Relaxed point defects in C2BN (Cm)

Each is one defect in a periodic cell, named by the atoms that it adds and removes. Nearby atoms may have rearranged, and its site needn't be the most stable one. Unless it was free, the lattice is the bulk crystal's, which may come from another functional.

B in place of one N atom (B25C48N23, charge -2), loosely relaxed in r2SCAN+rVV10:
96
Lattice="4.9893 0 8.4251 6.691 7.4657 0.0047 -6.691 7.4657 -0.0047" pbc="T T T"
B -0.075 4.963 0.035
B -3.405 6.231 0.008
B 3.332 6.235 0.025
B -3.412 8.722 0.01
B 3.332 8.725 0.026
B 0.022 12.422 0.048
B 0.015 9.937 0.051
C 3.039 3.746 1.349
C 3.044 11.21 1.348
B -0.575 2.434 1.408
N -3.692 6.21 1.421
N 3.034 6.212 1.435
C 6.416 7.405 1.385
C -0.245 7.471 1.385
N -3.703 8.744 1.421
N 3.007 8.745 1.432
N -0.388 5.037 1.459
N -0.277 9.919 1.462
N -0.265 12.428 1.46
C 2.853 2.521 2.07
C 2.897 4.964 2.076
C 6.311 6.203 2.11
C -0.427 6.254 2.104
B -3.865 7.477 2.137
C 6.173 8.618 2.114
C -0.388 8.681 2.109
C 2.906 9.986 2.079
C 2.891 12.429 2.074
B -0.619 3.784 2.197
B 2.884 7.479 2.153
B -0.422 11.178 2.18
C 2.585 2.531 3.448
C 2.619 4.956 3.454
C 6.062 6.224 3.5
C -0.672 6.252 3.492
N -4.136 7.476 3.535
C 5.982 8.633 3.515
C -0.653 8.671 3.487
C 2.649 9.998 3.459
C 2.631 12.422 3.455
N -0.774 3.752 3.624
N 2.61 7.477 3.552
N -0.706 11.182 3.572
C 2.469 3.743 4.14
C 2.514 11.21 4.147
B 2.411 1.256 4.221
B 2.465 6.231 4.229
C 5.915 7.44 4.213
C -0.779 7.456 4.178
B 2.484 8.722 4.232
B 2.441 13.698 4.224
B -0.846 4.979 4.285
B 5.88 4.969 4.255
B -0.832 9.94 4.253
B 5.818 9.939 4.262
C 2.192 3.744 5.559
N 2.181 6.211 5.643
C -1.048 7.445 5.59
C 5.641 7.445 5.623
N 2.2 8.747 5.647
N 8.858 8.744 5.648
C 2.236 11.211 5.568
N -1.094 4.993 5.698
N 5.593 5 5.666
N 8.885 6.211 5.653
N -1.118 9.916 5.656
N 5.581 9.914 5.691
C 2.042 2.522 6.29
C 2.048 4.964 6.287
C -1.208 6.229 6.34
C 5.472 6.226 6.34
C -1.227 8.658 6.299
C 5.477 8.674 6.338
C 2.077 9.99 6.295
C 2.083 12.433 6.296
B 5.4 3.734 6.366
B 2.031 7.477 6.364
B 8.734 7.479 6.373
B 5.435 11.183 6.4
C 5.133 1.195 7.656
N 5.034 3.752 7.715
C 1.765 4.957 7.663
C 8.496 4.959 7.677
C 5.167 6.239 7.715
C 5.194 8.667 7.714
C 1.778 9.999 7.668
C 8.463 10 7.67
C 5.197 13.704 7.713
N 1.73 7.479 7.755
N 8.467 7.48 7.771
N 5.134 11.18 7.792
B 4.827 2.474 8.35
C 1.627 3.744 8.351
C -1.676 7.447 8.39
C 5.043 7.459 8.399
C 1.643 11.211 8.357

B in place of one N atom (B25C48N23, charge +1, atomic moments summing to 0.7 μB), loosely relaxed in r2SCAN+rVV10:
96
Lattice="4.9893 0 8.4251 6.691 7.4657 0.0047 -6.691 7.4657 -0.0047" pbc="T T T"
B 0.016 12.433 0.003
B -3.354 6.222 0.062
B 3.308 6.219 0.058
B -3.378 8.708 0.054
B 3.347 8.7 0.072
C 6.429 7.397 1.35
C -0.238 7.493 1.334
B -0.47 2.401 1.415
C 3.052 3.731 1.39
N -0.372 5.061 1.41
N -0.262 9.932 1.412
C 3.12 11.199 1.407
N -0.267 12.432 1.417
N -3.635 6.196 1.477
N 3.026 6.195 1.474
N -3.658 8.734 1.469
N 3.045 8.733 1.481
C 2.91 2.507 2.119
C 2.91 4.956 2.12
C 6.3 6.186 2.07
C -0.41 6.287 2.058
C 6.295 8.577 2.104
C -0.377 8.703 2.062
C 2.949 9.971 2.131
B -0.419 11.179 2.139
C 2.953 12.424 2.132
B -0.541 3.854 2.159
B -3.794 7.467 2.192
B 2.884 7.463 2.197
C -0.651 6.27 3.444
C -0.651 8.685 3.439
C 2.653 2.522 3.503
C 2.651 4.946 3.501
C 6.031 6.234 3.45
C 6.022 8.634 3.472
C 2.675 9.986 3.507
N -0.71 11.19 3.529
C 2.673 12.412 3.508
N -0.749 3.765 3.556
N -4.074 7.467 3.588
N 2.607 7.463 3.592
C -0.783 7.475 4.13
C 2.52 3.733 4.19
B -0.829 5.005 4.234
B 5.853 4.961 4.217
C 5.885 7.433 4.164
B -0.848 9.949 4.206
B 5.838 9.956 4.214
C 2.539 11.198 4.197
B 2.486 1.243 4.274
B 2.48 6.219 4.274
B 2.482 8.707 4.273
B 2.491 13.689 4.276
C -1.073 7.461 5.541
N 5.524 2.46 5.617
C 2.246 3.731 5.609
N -1.093 5.016 5.647
N 5.566 5.006 5.621
C 5.611 7.455 5.57
N 5.581 9.933 5.627
C 2.239 11.197 5.609
N 2.208 6.192 5.694
N 8.895 6.198 5.694
N 2.197 8.732 5.688
N 8.905 8.736 5.696
C -1.274 8.685 6.249
C 2.113 2.508 6.337
B 5.336 3.745 6.301
C 2.097 4.953 6.339
C -1.235 6.248 6.28
C 5.445 6.237 6.286
C 5.464 8.687 6.282
C 2.075 9.971 6.333
C 2.078 12.421 6.334
B 2.048 7.464 6.409
B 8.742 7.464 6.414
B 5.433 11.201 6.351
C 5.025 1.199 7.601
N 4.898 3.763 7.646
C 1.826 4.943 7.722
C 8.474 4.944 7.712
C 5.156 6.256 7.657
C 5.19 8.681 7.655
C 1.784 9.985 7.707
C 8.56 9.984 7.732
N 5.144 11.199 7.741
C 5.164 13.724 7.663
N 1.753 7.464 7.801
N 8.446 7.464 7.806
B 4.633 2.514 8.212
C -1.725 7.459 8.329
C 5.037 7.47 8.345
C 1.707 3.737 8.414
B 4.868 4.99 8.402
B 5.009 9.955 8.424
C 1.639 11.197 8.395

N in place of one B atom (B23C48N25, charge +1, atomic moments summing to 0.7 μB), loosely relaxed in r2SCAN+rVV10:
96
Lattice="4.9893 0 8.4251 6.691 7.4657 0.0047 -6.691 7.4657 -0.0047" pbc="T T T"
N 0.02 2.443 0.015
B -0.014 4.952 0.043
B -3.346 6.222 0.035
B 3.333 6.222 0.037
B -3.346 8.711 0.035
B 3.334 8.711 0.038
B -0.013 9.954 0.023
B -0.012 12.452 0.025
N -0.28 2.461 1.387
C 3.09 3.735 1.372
N -0.291 5.013 1.443
N -3.629 6.2 1.449
C -0.255 7.469 1.356
C 6.438 7.458 1.368
N -3.638 8.735 1.448
N -0.295 9.934 1.439
C 3.106 11.2 1.375
N -0.292 12.471 1.439
N 3.049 6.199 1.452
N 3.055 8.735 1.453
C 2.94 2.511 2.101
B -0.441 3.755 2.136
C 2.938 4.957 2.099
C 6.279 6.235 2.097
C -0.41 6.258 2.093
C -0.41 8.692 2.083
C 6.287 8.68 2.066
C 2.945 9.976 2.102
C 2.95 12.422 2.102
B -3.78 7.466 2.17
B 2.896 7.466 2.172
B -0.447 11.2 2.157
C 6.006 8.698 3.446
C 2.669 2.522 3.479
N -0.73 3.733 3.529
C 2.666 4.948 3.477
C -0.685 6.263 3.471
C 6 6.256 3.473
C -0.685 8.687 3.464
C 2.671 9.987 3.478
C 2.675 12.413 3.479
N -4.07 7.468 3.563
N 2.611 7.467 3.566
N -0.736 11.203 3.554
C 5.867 7.477 4.142
B 2.492 1.246 4.25
C 2.535 3.734 4.168
B -0.864 4.982 4.23
B 5.818 4.972 4.247
B 2.484 6.223 4.248
C -0.821 7.481 4.16
B 2.485 8.711 4.248
B -0.867 9.96 4.23
B 5.823 9.962 4.232
C 2.538 11.199 4.167
B 2.493 13.688 4.249
C 2.253 3.736 5.584
N -1.144 5.015 5.65
C -1.109 7.484 5.587
C 5.58 7.468 5.563
N 5.544 9.936 5.649
C 2.248 11.2 5.583
N 5.543 2.473 5.657
N 5.536 4.992 5.672
N 2.205 6.2 5.664
N 8.898 6.199 5.668
N 2.203 8.736 5.663
N 8.903 8.736 5.669
C 2.099 2.511 6.313
C 2.096 4.957 6.311
C 5.424 6.242 6.299
C -1.26 6.256 6.301
C -1.262 8.716 6.311
C 5.426 8.688 6.294
C 2.091 9.977 6.309
C 2.092 12.422 6.309
B 5.392 3.718 6.374
B 2.055 7.467 6.383
B 8.742 7.465 6.386
B 5.393 11.206 6.372
C 5.155 1.259 7.714
C 1.826 4.947 7.69
C 8.504 4.947 7.691
C 5.152 6.229 7.674
C 5.153 8.672 7.673
C 1.811 9.988 7.686
C 8.516 9.987 7.695
C 5.156 13.747 7.684
N 5.112 3.67 7.8
N 1.767 7.468 7.778
N 8.455 7.467 7.781
N 5.111 11.206 7.768
C 1.692 3.733 8.38
C -1.67 7.487 8.381
C 5.017 7.453 8.364
C 1.676 11.199 8.376

N in place of one C atom (B48C95N49, charge +1), relaxed in r2SCAN+rVV10:
192
Lattice="-4.9893 7.4657 -8.4251 -4.9893 -7.4657 -8.4251 -13.382 0 -0.0094" pbc="T T T"
C -16.926 -0.003 -15.491
C -10.258 0.006 -15.48
N -20.315 -1.268 -15.412
N -13.631 -1.268 -15.409
N -20.312 1.269 -15.412
N -13.621 1.268 -15.407
C -17.079 -1.225 -14.766
C -10.415 -1.225 -14.77
C -17.083 1.219 -14.764
C -10.415 1.222 -14.759
B -20.465 0 -14.694
B -13.784 -0.001 -14.691
C -20.707 -2.52 -13.386
C -14.018 -2.521 -13.382
C -17.355 -1.215 -13.386
C -10.69 -1.193 -13.388
C -17.359 1.211 -13.385
N -10.694 1.217 -13.392
C -20.708 2.521 -13.386
C -14.005 2.52 -13.379
N -20.758 0.001 -13.299
N -14.062 0 -13.294
C -17.491 -0.003 -12.699
C -10.823 0.01 -12.709
B -17.537 -2.492 -12.619
B -10.863 -2.483 -12.613
B -14.201 -1.246 -12.613
B -7.502 -1.245 -12.607
B -14.196 1.244 -12.612
B -7.492 1.245 -12.606
B -17.542 2.488 -12.617
B -10.866 2.472 -12.632
C -14.437 -3.734 -11.276
C -7.746 -3.734 -11.271
C -17.783 -0.001 -11.279
C -11.104 0.008 -11.297
C -14.434 3.733 -11.275
C -7.75 3.733 -11.272
N -17.827 -5.004 -11.208
N -11.137 -5.003 -11.199
N -17.822 -2.468 -11.201
N -11.141 -2.462 -11.204
N -14.485 -1.269 -11.199
N -7.784 -1.269 -11.193
N -14.481 1.269 -11.198
N -7.785 1.269 -11.193
N -11.139 2.449 -11.226
N -17.828 2.464 -11.201
N -17.826 5.005 -11.204
N -11.13 4.996 -11.204
C -14.588 -4.956 -10.55
C -14.597 -2.513 -10.552
C -17.936 -1.225 -10.555
C -11.254 -1.224 -10.566
C -17.942 1.221 -10.552
C -11.259 1.22 -10.561
C -14.59 4.955 -10.55
C -7.901 -4.956 -10.546
B -17.978 -3.738 -10.486
B -11.29 -3.738 -10.479
C -7.898 -2.513 -10.545
B -14.638 -0.001 -10.48
B -7.935 -0.001 -10.473
C -14.592 2.511 -10.55
C -7.899 2.512 -10.545
B -17.981 3.735 -10.485
B -11.287 3.731 -10.494
C -7.907 4.956 -10.547
C -18.221 -6.253 -9.18
C -11.521 -6.256 -9.172
C -14.863 -4.946 -9.171
C -8.173 -4.946 -9.166
C -14.874 -2.521 -9.174
C -8.172 -2.521 -9.166
C -18.214 -1.216 -9.176
C -11.526 -1.212 -9.187
C -18.221 1.211 -9.173
C -11.532 1.212 -9.188
C -14.868 2.521 -9.171
C -8.17 2.521 -9.165
C -14.867 4.946 -9.172
C -8.181 4.946 -9.168
C -18.219 6.259 -9.177
C -11.515 6.25 -9.174
N -18.267 -3.742 -9.086
N -11.573 -3.735 -9.087
N -14.925 0 -9.086
N -8.223 0 -9.08
N -18.272 3.738 -9.088
N -11.571 3.729 -9.101
C -15.003 -3.734 -8.486
C -8.304 -3.734 -8.48
C -18.352 -0.004 -8.489
C -11.663 -0.002 -8.498
C -15.002 3.734 -8.486
C -8.308 3.734 -8.48
B -15.04 -6.222 -8.403
B -8.356 -6.222 -8.4
B -11.702 -4.98 -8.402
B -5.022 -4.984 -8.402
B -11.703 -2.49 -8.411
B -5.013 -2.494 -8.399
B -15.057 -1.245 -8.405
B -8.353 -1.245 -8.397
B -15.052 1.244 -8.404
B -8.35 1.244 -8.397
B -11.708 2.489 -8.415
B -5.022 2.49 -8.397
B -11.697 4.974 -8.409
B -5.021 4.982 -8.405
B -15.044 6.222 -8.403
B -8.364 6.222 -8.4
C -15.293 -3.734 -7.067
C -8.59 -3.734 -7.06
C -11.948 -0.003 -7.078
C -5.259 -0.001 -7.059
C -15.291 3.733 -7.066
C -8.594 3.733 -7.06
N -11.982 -5.004 -6.988
N -5.31 -5.02 -6.966
N -11.983 -2.465 -6.995
N -5.297 -2.47 -6.982
N -15.341 -1.27 -6.99
N -8.635 -1.27 -6.983
N -15.335 1.27 -6.989
N -8.633 1.269 -6.983
N -11.988 2.464 -7.001
N -5.306 2.467 -6.981
N -11.978 4.999 -6.993
N -5.311 5.014 -6.981
C -12.102 1.222 -6.354
C -15.443 -4.955 -6.341
C -8.742 -4.955 -6.333
B -12.134 -3.734 -6.271
B -5.454 -3.73 -6.269
C -15.454 -2.511 -6.343
C -8.748 -2.511 -6.335
C -12.099 -1.225 -6.349
C -5.41 -1.223 -6.334
B -15.49 0 -6.271
B -8.788 0 -6.264
C -5.417 1.221 -6.333
C -15.446 2.511 -6.341
C -8.747 2.51 -6.335
B -12.135 3.732 -6.275
B -5.46 3.731 -6.26
C -15.443 4.955 -6.34
C -8.753 4.954 -6.336
C -15.729 -2.52 -4.964
C -9.022 -2.521 -4.956
C -12.372 -1.212 -4.968
C -5.682 -1.22 -4.956
C -12.376 1.212 -4.974
C -5.689 1.21 -4.955
C -15.72 2.521 -4.962
C -9.021 2.52 -4.956
N -5.735 -3.758 -4.878
N -12.421 -3.733 -4.876
N -15.776 0 -4.876
N -9.075 0 -4.87
N -12.42 3.731 -4.88
N -5.742 3.741 -4.868
C -15.858 -3.732 -4.276
C -9.154 -3.732 -4.268
C -12.508 0.001 -4.285
C -5.818 -0.005 -4.269
C -15.853 3.732 -4.275
C -9.159 3.732 -4.27
B -12.551 -2.488 -4.197
B -5.862 -2.499 -4.189
B -9.206 -1.244 -4.187
B -2.526 -1.244 -4.185
B -9.203 1.244 -4.188
B -2.52 1.244 -4.185
B -12.555 2.487 -4.201
B -5.87 2.489 -4.186
C -12.797 0.001 -2.862
C -6.102 -0.003 -2.852
N -9.487 -1.269 -2.773
N -2.807 -1.269 -2.77
N -9.484 1.269 -2.773
N -2.801 1.269 -2.769
C -12.951 -1.22 -2.134
C -6.253 -1.224 -2.127
B -9.637 0 -2.054
B -2.957 0 -2.052
C -12.953 1.222 -2.138
C -6.258 1.219 -2.125
N -9.922 0 -0.659
N -3.243 0 -0.657
C -13.367 0.006 -0.067
C -6.661 -0.003 -0.06

C in place of one N atom (B48C97N47, charge +1), loosely relaxed in r2SCAN+rVV10:
192
Lattice="-4.9893 7.4657 -8.4251 -4.9893 -7.4657 -8.4251 -13.382 0 -0.0094" pbc="T T T"
C -16.926 0.006 -15.49
C -10.216 -0.021 -15.493
N -20.313 -1.271 -15.411
N -13.624 -1.27 -15.409
N -20.316 1.266 -15.411
N -13.63 1.268 -15.406
C -17.079 -1.216 -14.765
C -10.379 -1.234 -14.775
C -17.083 1.229 -14.766
C -10.373 1.206 -14.751
B -20.469 -0.003 -14.693
B -13.78 -0.001 -14.689
C -20.705 -2.522 -13.385
C -14.006 -2.521 -13.383
C -17.355 -1.205 -13.388
C -10.656 -1.209 -13.389
C -17.359 1.216 -13.389
C -10.653 1.205 -13.358
C -20.711 2.519 -13.388
C -14.015 2.52 -13.38
N -20.76 -0.002 -13.299
N -14.067 -0.001 -13.295
C -17.492 0.006 -12.7
C -10.792 0.003 -12.682
B -17.534 -2.482 -12.623
B -10.845 -2.489 -12.614
B -14.194 -1.244 -12.613
B -7.505 -1.245 -12.607
B -14.196 1.244 -12.613
B -7.507 1.243 -12.61
B -17.54 2.492 -12.623
B -10.83 2.5 -12.599
C -14.434 -3.734 -11.278
C -7.741 -3.735 -11.27
C -17.782 0.005 -11.282
C -11.081 0 -11.268
C -14.436 3.732 -11.275
C -7.738 3.732 -11.272
N -11.126 -4.995 -11.196
N -17.817 -2.454 -11.211
N -11.125 -2.46 -11.201
N -14.479 -1.269 -11.199
N -7.785 -1.271 -11.191
N -14.478 1.269 -11.197
N -7.784 1.269 -11.191
N -17.822 2.468 -11.208
N -11.115 2.467 -11.187
N -11.123 5.016 -11.182
C -14.591 -4.961 -10.55
C -14.594 -2.51 -10.553
C -17.935 -1.218 -10.557
C -17.937 1.228 -10.559
C -7.89 -4.958 -10.542
B -17.967 -3.723 -10.5
B -11.28 -3.729 -10.479
C -7.896 -2.512 -10.544
C -11.239 -1.221 -10.549
B -14.633 -0.001 -10.48
B -7.937 -0.002 -10.472
C -11.234 1.224 -10.545
C -14.59 2.509 -10.55
C -7.893 2.507 -10.544
B -17.972 3.734 -10.491
B -11.271 3.745 -10.47
C -14.589 4.953 -10.549
C -7.892 4.955 -10.546
C -18.19 -6.254 -9.202
C -11.516 -6.246 -9.171
C -14.87 -4.949 -9.174
C -8.162 -4.947 -9.162
C -14.874 -2.521 -9.177
C -8.168 -2.523 -9.164
C -18.213 -1.21 -9.175
C -11.517 -1.211 -9.173
C -18.212 1.217 -9.18
C -11.513 1.217 -9.169
C -14.864 2.52 -9.17
C -8.167 2.519 -9.165
C -14.862 4.944 -9.17
C -8.165 4.945 -9.167
C -18.197 6.256 -9.183
C -11.514 6.264 -9.164
N -18.251 -3.722 -9.115
N -11.569 -3.729 -9.087
N -14.922 0 -9.085
N -8.223 -0.001 -9.078
N -18.258 3.733 -9.096
N -11.56 3.739 -9.079
B -18.373 -4.977 -8.452
C -15.01 -3.737 -8.489
C -8.298 -3.735 -8.476
C -18.346 0.006 -8.492
C -11.649 0.004 -8.488
C -14.997 3.731 -8.484
C -8.299 3.73 -8.479
B -15.045 -6.225 -8.403
B -8.35 -6.223 -8.394
B -11.698 -4.972 -8.404
B -11.7 -2.489 -8.404
B -5.015 -2.487 -8.4
B -15.057 -1.244 -8.406
B -8.352 -1.245 -8.395
B -15.047 1.244 -8.403
B -8.35 1.242 -8.398
B -11.692 2.494 -8.401
B -5.009 2.491 -8.402
B -11.692 4.984 -8.4
B -5.002 4.972 -8.405
B -15.041 6.22 -8.4
B -8.351 6.222 -8.398
C -15.306 -3.735 -7.075
C -8.592 -3.734 -7.06
C -11.937 0.001 -7.072
C -5.25 0.012 -7.063
C -15.285 3.732 -7.064
C -8.587 3.732 -7.061
N -11.981 -4.998 -6.99
C -5.271 -5.018 -6.968
N -11.981 -2.461 -6.992
N -5.292 -2.44 -6.972
N -15.339 -1.269 -6.991
N -8.637 -1.27 -6.982
N -15.329 1.269 -6.987
N -8.632 1.269 -6.981
N -11.974 2.467 -6.988
N -5.29 2.468 -6.985
N -11.975 5.009 -6.987
N -5.283 4.992 -6.991
C -15.458 -4.962 -6.345
C -8.751 -4.957 -6.334
B -12.134 -3.731 -6.273
C -15.453 -2.511 -6.345
C -8.752 -2.513 -6.335
C -12.092 -1.22 -6.349
C -5.405 -1.206 -6.335
B -15.486 -0.001 -6.27
B -8.787 -0.003 -6.263
C -12.09 1.225 -6.346
C -5.404 1.23 -6.337
C -15.439 2.509 -6.339
C -8.743 2.507 -6.334
B -12.126 3.74 -6.272
B -5.441 3.731 -6.267
C -15.439 4.953 -6.339
C -8.744 4.955 -6.336
B -5.438 -3.693 -6.231
C -15.719 -2.522 -4.967
C -9.024 -2.521 -4.957
C -12.366 -1.212 -4.97
C -5.678 -1.197 -4.952
C -12.364 1.214 -4.971
C -5.677 1.222 -4.956
C -15.712 2.52 -4.959
C -9.019 2.519 -4.955
N -12.42 -3.73 -4.88
N -15.77 -0.001 -4.875
N -9.075 -0.002 -4.869
N -12.412 3.738 -4.879
N -5.728 3.737 -4.871
N -5.72 -3.708 -4.836
C -15.851 -3.736 -4.276
C -9.16 -3.734 -4.269
C -12.497 0.001 -4.288
C -5.811 0.012 -4.265
C -15.847 3.731 -4.272
C -9.153 3.73 -4.268
B -12.548 -2.489 -4.2
B -5.853 -2.469 -4.17
B -9.204 -1.246 -4.186
B -2.516 -1.244 -4.185
B -9.202 1.242 -4.188
B -2.51 1.243 -4.182
B -12.541 2.492 -4.205
B -5.857 2.494 -4.187
C -12.78 -0.005 -2.873
N -12.829 -2.461 -2.785
N -9.486 -1.27 -2.772
N -2.792 -1.269 -2.769
C -6.095 0.01 -2.846
N -9.485 1.268 -2.772
N -2.787 1.269 -2.765
N -12.82 2.464 -2.789
C -12.936 -1.221 -2.146
C -6.249 -1.211 -2.115
B -9.637 -0.004 -2.052
C -12.931 1.223 -2.149
C -6.251 1.23 -2.123
B -2.943 -0.001 -2.047
N -9.921 -0.002 -0.658
N -3.23 0 -0.653
C -13.334 0.002 -0.076
C -6.66 0.01 -0.055

B in place of one C atom (B49C95N48, charge +1), loosely relaxed in r2SCAN+rVV10:
192
Lattice="-4.9893 7.4657 -8.4251 -4.9893 -7.4657 -8.4251 -13.382 0 -0.0094" pbc="T T T"
C -10.226 -0.065 -15.537
C -16.924 -0.004 -15.492
N -20.316 -1.268 -15.41
N -13.62 -1.267 -15.406
N -20.32 1.27 -15.41
N -13.613 1.27 -15.403
C -10.385 -1.256 -14.785
C -17.079 -1.227 -14.765
C -17.082 1.217 -14.767
B -10.388 1.257 -14.775
B -20.478 0 -14.692
B -13.77 0.001 -14.684
C -20.706 -2.52 -13.385
C -14.004 -2.519 -13.38
C -17.353 -1.216 -13.389
C -10.661 -1.217 -13.394
C -17.358 1.206 -13.39
C -20.706 2.521 -13.386
C -14.014 2.522 -13.38
N -20.763 0 -13.297
N -14.063 0.001 -13.291
C -10.671 1.216 -13.309
C -17.489 -0.005 -12.702
C -10.801 0.009 -12.668
B -17.535 -2.491 -12.62
B -10.848 -2.495 -12.617
B -14.191 -1.242 -12.61
B -7.509 -1.243 -12.607
B -14.193 1.246 -12.611
B -7.515 1.245 -12.61
B -17.54 2.478 -12.623
B -10.85 2.491 -12.582
C -14.434 -3.732 -11.276
C -7.742 -3.733 -11.27
C -17.777 -0.005 -11.286
C -11.092 -0.015 -11.256
C -14.436 3.733 -11.275
C -7.747 3.734 -11.273
N -17.826 -5.005 -11.207
N -11.128 -5.009 -11.195
N -17.819 -2.463 -11.208
N -11.13 -2.474 -11.199
N -14.478 -1.268 -11.197
N -7.79 -1.269 -11.191
N -14.476 1.27 -11.195
N -7.793 1.271 -11.19
N -17.82 2.453 -11.209
N -11.134 2.462 -11.167
N -17.824 4.982 -11.218
N -11.13 4.999 -11.189
C -14.591 -2.51 -10.551
C -17.932 -1.226 -10.559
C -17.933 1.215 -10.56
C -14.592 -4.957 -10.548
C -7.893 -4.957 -10.543
B -17.975 -3.731 -10.495
B -11.283 -3.74 -10.48
C -7.897 -2.51 -10.544
C -11.249 -1.237 -10.541
B -14.632 0 -10.478
B -7.942 0 -10.472
C -11.248 1.219 -10.534
C -14.589 2.51 -10.548
C -7.903 2.509 -10.545
B -17.974 3.716 -10.493
B -11.284 3.734 -10.462
C -14.589 4.954 -10.548
C -7.901 4.955 -10.548
C -18.217 -6.262 -9.19
C -11.517 -6.258 -9.17
C -14.868 -4.946 -9.169
C -8.163 -4.945 -9.162
C -14.868 -2.52 -9.173
C -8.167 -2.52 -9.164
C -18.208 -1.214 -9.181
C -11.528 -1.221 -9.166
C -18.208 1.204 -9.182
C -11.525 1.207 -9.157
C -14.862 2.521 -9.168
C -8.175 2.521 -9.164
C -14.862 4.946 -9.169
C -8.172 4.947 -9.168
C -18.208 6.223 -9.205
C -11.515 6.248 -9.168
N -18.262 -3.726 -9.109
N -11.572 -3.741 -9.086
N -14.922 0.001 -9.084
N -8.228 0.001 -9.077
N -18.259 3.714 -9.099
N -11.569 3.73 -9.071
C -15.002 -3.734 -8.484
C -8.299 -3.733 -8.476
C -18.341 -0.003 -8.491
C -11.661 -0.004 -8.477
C -14.995 3.732 -8.482
C -8.305 3.733 -8.479
B -15.049 -6.222 -8.401
B -8.345 -6.221 -8.394
B -11.7 -4.984 -8.403
B -5.016 -4.962 -8.411
B -11.706 -2.502 -8.402
B -5.011 -2.488 -8.402
B -15.052 -1.242 -8.402
B -8.353 -1.243 -8.394
B -15.047 1.245 -8.401
B -8.355 1.245 -8.397
B -11.702 2.485 -8.393
B -5.007 2.474 -8.402
B -11.697 4.973 -8.395
B -5.008 4.95 -8.408
B -15.045 6.221 -8.399
B -8.353 6.223 -8.396
C -15.289 -3.732 -7.067
C -8.591 -3.732 -7.059
C -11.948 -0.009 -7.063
C -5.246 0.001 -7.063
C -15.283 3.734 -7.063
C -8.59 3.735 -7.06
N -11.982 -5.009 -6.989
N -5.294 -4.94 -7.009
N -11.987 -2.472 -6.99
N -5.295 -2.445 -6.984
N -15.334 -1.267 -6.988
N -8.637 -1.267 -6.981
N -15.33 1.271 -6.986
N -8.637 1.273 -6.979
N -11.983 2.459 -6.98
N -5.288 2.452 -6.985
N -11.977 4.998 -6.982
N -5.286 4.964 -6.993
C -15.44 -4.957 -6.339
C -8.744 -4.955 -6.332
B -12.136 -3.742 -6.274
B -5.449 -3.711 -6.267
C -15.444 -2.51 -6.342
C -8.75 -2.51 -6.333
C -12.103 -1.234 -6.341
C -5.403 -1.217 -6.335
B -15.487 0 -6.269
B -8.791 0 -6.261
C -12.101 1.219 -6.338
C -5.401 1.217 -6.335
C -15.439 2.51 -6.338
C -8.747 2.51 -6.333
B -12.132 3.73 -6.264
B -5.441 3.712 -6.265
C -15.439 4.955 -6.339
C -8.742 4.956 -6.336
C -15.718 -2.52 -4.964
C -9.027 -2.519 -4.956
C -12.379 -1.221 -4.966
C -5.678 -1.212 -4.954
C -12.377 1.207 -4.964
C -5.675 1.209 -4.956
C -15.712 2.52 -4.958
C -9.023 2.521 -4.953
N -12.422 -3.744 -4.881
N -5.733 -3.73 -4.862
N -15.774 0.001 -4.875
N -9.08 0.001 -4.867
N -12.418 3.728 -4.872
N -5.728 3.725 -4.868
C -15.852 -3.734 -4.275
C -9.16 -3.733 -4.268
C -12.513 -0.005 -4.279
C -5.809 -0.003 -4.267
C -15.848 3.732 -4.272
C -9.153 3.732 -4.267
B -12.555 -2.505 -4.203
B -5.86 -2.494 -4.186
B -9.208 -1.244 -4.185
B -2.522 -1.243 -4.184
B -9.206 1.244 -4.186
B -2.517 1.244 -4.182
B -12.554 2.484 -4.195
B -5.857 2.481 -4.186
C -12.798 -0.015 -2.867
N -9.488 -1.269 -2.771
N -2.803 -1.268 -2.769
C -6.095 -0.004 -2.849
N -9.49 1.271 -2.769
N -2.797 1.27 -2.766
C -12.948 -1.247 -2.152
C -6.251 -1.229 -2.122
B -9.642 -0.002 -2.051
C -12.954 1.222 -2.133
C -6.252 1.216 -2.122
B -2.953 0 -2.048
N -9.93 0 -0.657
N -3.235 0.001 -0.653
C -13.353 -0.031 -0.091
C -6.659 -0.005 -0.058
